Relaxed structures from a DFT study of the gas-phase ligand exchange Ti(CH3)Cl3 + Al(CH3)3 → Ti(CH3)2Cl2 + Al(CH3)2Cl

They can include metastable forms and fragments. Learned potentials proposed many of the starting structures.

A free molecule (2 C, 2 Cl, 6 H and 1 Ti atoms, singlet), relaxed in ωB97X-D3(BJ):
11
pbc="F F F"
Ti 0.18 0.766 0.28
C -0.677 -0.773 1.285
H -1.618 -1.055 0.784
H -0.89 -0.448 2.317
H 0.017 -1.629 1.301
C 0.493 -0.005 -1.568
H 0.963 0.767 -2.201
H 1.162 -0.878 -1.491
H -0.474 -0.305 -2.007
Cl -1.288 2.384 0.112
Cl 2.132 1.178 1.188

The products' complex (1 Al, 4 C, 3 Cl, 12 H and 1 Ti atoms, singlet), relaxed in ωB97X-D3(BJ):
21
pbc="F F F"
Ti -1.504 0.818 -0.127
C -2.893 0.145 1.205
H -2.447 0.27 2.208
H -3.82 0.732 1.133
H -3.094 -0.923 1.03
Cl -2.352 2.832 -0.428
Cl 0.651 1.795 0.416
Cl -0.264 -1.287 0.388
Al 1.739 -0.219 0.368
C 2.623 -0.485 2.075
H 3.492 0.185 2.187
H 1.943 -0.291 2.921
H 2.994 -1.519 2.178
C -1.876 0.039 -1.968
H -2.566 0.671 -2.543
H -2.281 -0.978 -1.848
H -0.899 -0.021 -2.479
C 2.515 -0.411 -1.403
H 2.872 -1.44 -1.577
H 3.379 0.262 -1.538
H 1.789 -0.176 -2.199

An intermediate (1 Al, 4 C, 3 Cl, 12 H and 1 Ti atoms, singlet), relaxed in ωB97X-D3(BJ):
21
pbc="F F F"
Ti 0.181 -1.341 -0.796
C -0.936 -0.985 -2.484
H -1.44 -0.011 -2.504
H -1.67 -1.807 -2.521
H -0.243 -1.067 -3.334
Cl 1.298 0.877 -1.453
Cl -0.927 -2.925 0.269
Cl 1.813 -2.496 -1.712
Al 0.395 0.912 0.574
C 1.344 -0.747 1.253
H 1.767 -1.699 0.899
H 2.246 -0.146 1.481
H 0.826 -0.971 2.2
C -1.482 0.341 0.18
H -1.879 1.206 -0.378
H -1.841 0.406 1.225
H -2.006 -0.536 -0.221
C 0.606 2.499 1.661
H 0.244 2.336 2.69
H 1.663 2.807 1.726
H 0.041 3.349 1.244

The products' complex (1 Al, 4 C, 3 Cl, 12 H and 1 Ti atoms, singlet), relaxed in ωB97X-D3(BJ):
21
pbc="F F F"
Ti -0.46 -1.173 1.18
C -1.649 -0.316 2.617
H -2.24 0.524 2.22
H -2.314 -1.099 3.013
H -0.99 0.046 3.424
Cl 0.552 1.036 1.107
Cl 0.914 -1.432 -0.924
Cl 0.239 -2.938 2.255
Al 1.364 0.779 -1.028
C -2.097 -1.669 0.079
H -2.962 -1.934 0.703
H -2.323 -0.773 -0.526
H -1.829 -2.503 -0.588
C 3.282 1.072 -0.987
H 3.526 2.135 -0.821
H 3.751 0.776 -1.942
H 3.766 0.489 -0.187
C 0.069 1.614 -2.212
H 0.272 1.368 -3.268
H -0.961 1.285 -1.992
H 0.089 2.714 -2.124

An intermediate (1 Al, 4 C, 3 Cl, 12 H and 1 Ti atoms, singlet), relaxed in ωB97X-D3(BJ):
21
pbc="F F F"
Ti 0.061 -1.374 -0.758
C -0.859 -0.922 -2.538
H -1.252 0.099 -2.607
H -1.672 -1.662 -2.633
H -0.111 -1.092 -3.325
Cl 1.509 0.662 -1.357
Cl -1.329 -2.766 0.242
Cl 1.589 -2.76 -1.52
Al 0.466 0.868 0.591
C 0.805 2.443 1.663
H 1.885 2.607 1.811
H 0.396 3.349 1.186
H 0.342 2.359 2.661
C 1.129 -0.883 1.369
H 1.447 -1.892 1.066
H 0.515 -1.011 2.275
H 2.083 -0.402 1.659
C -1.435 0.538 0.057
H -1.86 0.672 1.071
H -1.669 1.437 -0.539
H -2.039 -0.27 -0.374
